Relaxed point defects in Hf2BN (Cmcm)

Each is one defect in a periodic cell, named by the atoms that it adds and removes. Nearby atoms may have rearranged, and its site needn't be the most stable one. Unless it was free, the lattice is the bulk crystal's, which may come from another functional.

S in place of one N atom (B18Hf36N17S), relaxed in r2SCAN:
72
Lattice="0 0 9.539 5.0027 -9.2581 0 20.0108 -18.5162 0" pbc="T T T"
N 21.662 -24.248 0.795
Hf 21.677 -22.055 0.795
B 18.323 -19.037 0.795
Hf 16.684 -17.192 0.795
N 13.357 -14.99 0.795
Hf 13.342 -12.797 0.795
Hf 10.005 -12.642 0.795
B 6.691 -9.779 0.795
B 10.005 -9.748 0.795
Hf 5.003 -8.084 0.795
Hf 8.329 -7.934 0.795
S 5.003 -5.754 0.795
N 20.011 -22.048 2.384
Hf 20.011 -19.868 2.396
Hf 16.672 -19.846 2.397
B 18.336 -18.08 2.391
B 15.008 -18.039 2.384
Hf 15.008 -14.959 2.375
N 11.706 -12.764 2.407
Hf 8.342 -10.588 2.397
B 6.678 -8.822 2.391
N 3.302 -3.506 2.407
Hf 11.791 -14.925 2.475
Hf 3.218 -5.667 2.475
N 21.639 -24.246 4.007
Hf 21.667 -22.054 3.993
B 18.341 -18.997 3.979
Hf 16.675 -17.191 3.978
N 13.38 -14.988 4.007
Hf 10.005 -12.814 3.976
Hf 13.352 -12.796 3.993
B 6.673 -9.739 3.979
B 10.005 -9.72 3.98
Hf 5.003 -7.924 3.967
Hf 8.339 -7.933 3.978
N 5.003 -5.734 3.974
N 20.011 -22.043 5.564
Hf 16.668 -19.85 5.564
Hf 20.011 -19.844 5.564
B 15.008 -18.051 5.564
B 18.344 -18.048 5.564
Hf 11.665 -14.954 5.564
Hf 15.008 -14.949 5.564
N 11.668 -12.78 5.564
Hf 8.345 -10.592 5.564
B 6.669 -8.79 5.564
Hf 3.343 -5.695 5.564
N 3.34 -3.522 5.564
N 21.639 -24.246 7.122
Hf 21.667 -22.054 7.136
B 18.341 -18.997 7.15
N 13.38 -14.988 7.122
Hf 13.352 -12.796 7.136
B 6.673 -9.739 7.15
B 10.005 -9.72 7.149
Hf 16.675 -17.191 7.151
Hf 10.005 -12.814 7.153
Hf 5.003 -7.924 7.161
Hf 8.339 -7.933 7.151
N 5.003 -5.734 7.155
N 20.011 -22.048 8.745
Hf 20.011 -19.868 8.733
Hf 16.672 -19.846 8.732
B 18.336 -18.08 8.738
B 15.008 -18.039 8.745
Hf 11.791 -14.925 8.654
N 11.706 -12.764 8.722
Hf 8.342 -10.588 8.732
B 6.678 -8.822 8.738
Hf 3.218 -5.667 8.654
N 3.302 -3.506 8.722
Hf 15.008 -14.959 8.753
